Relaxed surfaces of Zn2SiO4 (Pbca)

Miller indices refer to the conventional cell with roughly a = 6.2 Å, b = 11.0 Å, c = 9.8 Å. A slab's termination, or an adsorbate's site, needn't be the most stable one. Unless it was free, the lattice is the bulk crystal's, which may come from another functional.

A (001) slab with OH added as an adsorbate (1 H, 33 O, 8 Si and 16 Zn atoms, net moment 1 μB), relaxed in r2SCAN with the first 28 atoms held:
58
Lattice="6.1083 0 0 0 10.9044 0 0 0 23.2563" pbc="T T F"
O 5.661 4.024 5.756
O 3.502 9.476 5.756
O 2.225 3.563 6.09
O 0.829 9.015 6.09
Zn 3.952 4.235 6.373
Zn 5.21 9.687 6.373
Si 0.805 4.068 6.734
Si 2.249 9.52 6.734
Zn 2.376 1.934 7.544
Zn 0.678 7.387 7.544
O 2.164 0.046 7.568
O 0.89 5.498 7.568
O 0.727 2.953 8.002
O 2.328 8.406 8.002
O 3.803 5.3 8.071
O 5.36 10.752 8.071
O 3.95 2.749 8.361
O 5.213 8.201 8.361
Zn 5.553 1.668 8.66
Zn 3.609 7.12 8.66
Si 3.883 4.153 9.242
Si 5.279 9.605 9.242
Zn 0.865 4.758 9.448
Zn 2.189 10.21 9.448
O 2.547 4.1 10.159
O 5.192 4.388 10.179
O 0.508 9.552 10.159
O 3.971 9.841 10.179
O 2.171 1.1 10.507
O 0.903 6.557 10.514
O 5.594 1.397 10.583
O 3.516 6.847 10.57
Zn 3.931 0.64 11.264
Zn 5.262 6.686 11.277
Si 0.867 1.381 11.451
Si 2.187 6.802 11.498
Zn 2.607 3.795 12.141
O 0.95 2.832 12.207
Zn 0.49 9.342 12.172
Zn 5.476 3.883 12.305
O 2.058 8.176 12.375
O 0.78 0.26 12.611
O 2.259 5.623 12.64
O 5.188 8.197 12.81
O 4.031 2.667 12.873
O 5.199 5.639 13.002
O 3.902 0.045 13.126
Zn 3.333 9.133 13.639
Si 4.058 1.435 14.012
Si 5.194 6.975 13.971
Zn 2.037 6.638 14.322
Zn 1.015 0.699 14.552
O 3.763 7.327 14.691
O 1.817 9.802 14.786
O 5.413 1.405 14.858
O 2.678 1.555 14.866
O 0.349 7.016 14.951
H 1.353 9.158 15.338

A (001) slab (32 O, 8 Si and 16 Zn atoms), relaxed in r2SCAN with the first 28 atoms held:
56
Lattice="6.1083 0 0 0 10.9044 0 0 0 23.2563" pbc="T T F"
O 5.661 4.024 5.756
O 3.502 9.476 5.756
O 2.225 3.563 6.09
O 0.829 9.015 6.09
Zn 3.952 4.235 6.373
Zn 5.21 9.687 6.373
Si 0.805 4.068 6.734
Si 2.249 9.52 6.734
Zn 2.376 1.934 7.544
Zn 0.678 7.387 7.544
O 2.164 0.046 7.568
O 0.89 5.498 7.568
O 0.727 2.953 8.002
O 2.328 8.406 8.002
O 3.803 5.3 8.071
O 5.36 10.752 8.071
O 3.95 2.749 8.361
O 5.213 8.201 8.361
Zn 5.553 1.668 8.66
Zn 3.609 7.12 8.66
Si 3.883 4.153 9.242
Si 5.279 9.605 9.242
Zn 0.865 4.758 9.448
Zn 2.189 10.21 9.448
O 2.547 4.1 10.159
O 5.192 4.388 10.179
O 0.508 9.552 10.159
O 3.971 9.841 10.179
O 2.137 1.066 10.575
O 5.6 1.352 10.596
O 0.915 6.517 10.577
O 3.56 6.806 10.598
Zn 3.919 0.694 11.31
Zn 5.241 6.151 11.308
Si 0.828 1.298 11.512
Si 2.224 6.751 11.515
Zn 2.497 3.782 12.094
Zn 0.553 9.234 12.097
O 0.894 2.701 12.395
O 2.156 8.153 12.399
O 0.75 0.15 12.684
O 2.306 5.602 12.683
O 3.779 2.495 12.753
O 5.378 7.95 12.754
Zn 5.426 3.518 13.2
O 5.215 5.405 13.187
Zn 3.73 8.969 13.216
O 3.941 10.858 13.192
Si 3.861 1.385 14.024
Si 5.3 6.834 14.022
Zn 0.9 1.221 14.381
Zn 2.153 6.667 14.38
O 5.281 1.891 14.667
O 3.88 7.341 14.666
O 2.607 1.439 15
O 0.445 6.879 15

A (001) slab with OH added as an adsorbate (1 H, 33 O, 8 Si and 16 Zn atoms, net moment 1 μB), relaxed in HSE06+D4 with the first 28 atoms held:
58
Lattice="6.1083 0 0 0 10.9044 0 0 0 23.2563" pbc="T T F"
O 5.661 4.024 5.756
O 3.502 9.476 5.756
O 2.225 3.563 6.09
O 0.829 9.015 6.09
Zn 3.952 4.235 6.373
Zn 5.21 9.687 6.373
Si 0.805 4.068 6.734
Si 2.249 9.52 6.734
Zn 2.376 1.934 7.544
Zn 0.678 7.387 7.544
O 2.164 0.046 7.568
O 0.89 5.498 7.568
O 0.727 2.953 8.002
O 2.328 8.406 8.002
O 3.803 5.3 8.071
O 5.36 10.752 8.071
O 3.95 2.749 8.361
O 5.213 8.201 8.361
Zn 5.553 1.668 8.66
Zn 3.609 7.12 8.66
Si 3.883 4.153 9.242
Si 5.279 9.605 9.242
Zn 0.865 4.758 9.448
Zn 2.189 10.21 9.448
O 2.547 4.1 10.159
O 5.192 4.388 10.179
O 0.508 9.552 10.159
O 3.971 9.841 10.179
O 2.168 1.1 10.502
O 0.903 6.567 10.512
O 5.601 1.4 10.586
O 3.514 6.848 10.565
Zn 3.933 0.629 11.244
Zn 5.259 6.692 11.28
Si 0.873 1.364 11.449
Si 2.188 6.81 11.492
Zn 2.58 3.815 12.127
Zn 0.501 9.315 12.148
O 0.948 2.808 12.221
Zn 5.487 3.883 12.298
O 2.081 8.183 12.368
O 0.798 0.235 12.598
O 2.245 5.633 12.627
O 5.206 8.181 12.813
O 4.008 2.705 12.898
O 5.185 5.631 12.977
O 3.926 0.083 13.101
Zn 3.383 9.144 13.605
Si 4.14 1.448 13.967
Si 5.195 6.952 13.967
Zn 2.046 6.637 14.326
Zn 0.966 0.604 14.533
O 3.772 7.304 14.684
O 2.709 1.722 14.845
O 5.42 1.438 14.887
O 0.346 6.953 14.94
O 1.988 9.895 14.878
H 1.714 9.337 15.607

A (001) slab (32 O, 8 Si and 16 Zn atoms), relaxed in HSE06+D4 with the first 28 atoms held:
56
Lattice="6.1083 0 0 0 10.9044 0 0 0 23.2563" pbc="T T F"
O 5.661 4.024 5.756
O 3.502 9.476 5.756
O 2.225 3.563 6.09
O 0.829 9.015 6.09
Zn 3.952 4.235 6.373
Zn 5.21 9.687 6.373
Si 0.805 4.068 6.734
Si 2.249 9.52 6.734
Zn 2.376 1.934 7.544
Zn 0.678 7.387 7.544
O 2.164 0.046 7.568
O 0.89 5.498 7.568
O 0.727 2.953 8.002
O 2.328 8.406 8.002
O 3.803 5.3 8.071
O 5.36 10.752 8.071
O 3.95 2.749 8.361
O 5.213 8.201 8.361
Zn 5.553 1.668 8.66
Zn 3.609 7.12 8.66
Si 3.883 4.153 9.242
Si 5.279 9.605 9.242
Zn 0.865 4.758 9.448
Zn 2.189 10.21 9.448
O 2.547 4.1 10.159
O 5.192 4.388 10.179
O 0.508 9.552 10.159
O 3.971 9.841 10.179
O 2.136 1.064 10.57
O 5.602 1.348 10.592
O 0.919 6.516 10.57
O 3.56 6.8 10.592
Zn 3.918 0.697 11.298
Zn 5.244 6.149 11.298
Si 0.829 1.292 11.504
Si 2.225 6.744 11.504
Zn 2.493 3.774 12.087
Zn 0.561 9.227 12.087
O 0.892 2.693 12.385
O 2.162 8.145 12.385
O 0.751 0.144 12.669
O 3.782 2.495 12.741
O 2.303 5.596 12.669
O 5.381 7.947 12.741
Zn 5.428 3.514 13.196
O 5.217 5.404 13.173
Zn 3.734 8.966 13.196
O 3.946 10.856 13.173
Si 3.862 1.38 14.003
Si 5.3 6.832 14.003
Zn 0.898 1.201 14.368
Zn 2.156 6.653 14.368
O 5.281 1.885 14.645
O 3.882 7.337 14.645
O 2.61 1.424 14.979
O 0.444 6.876 14.979
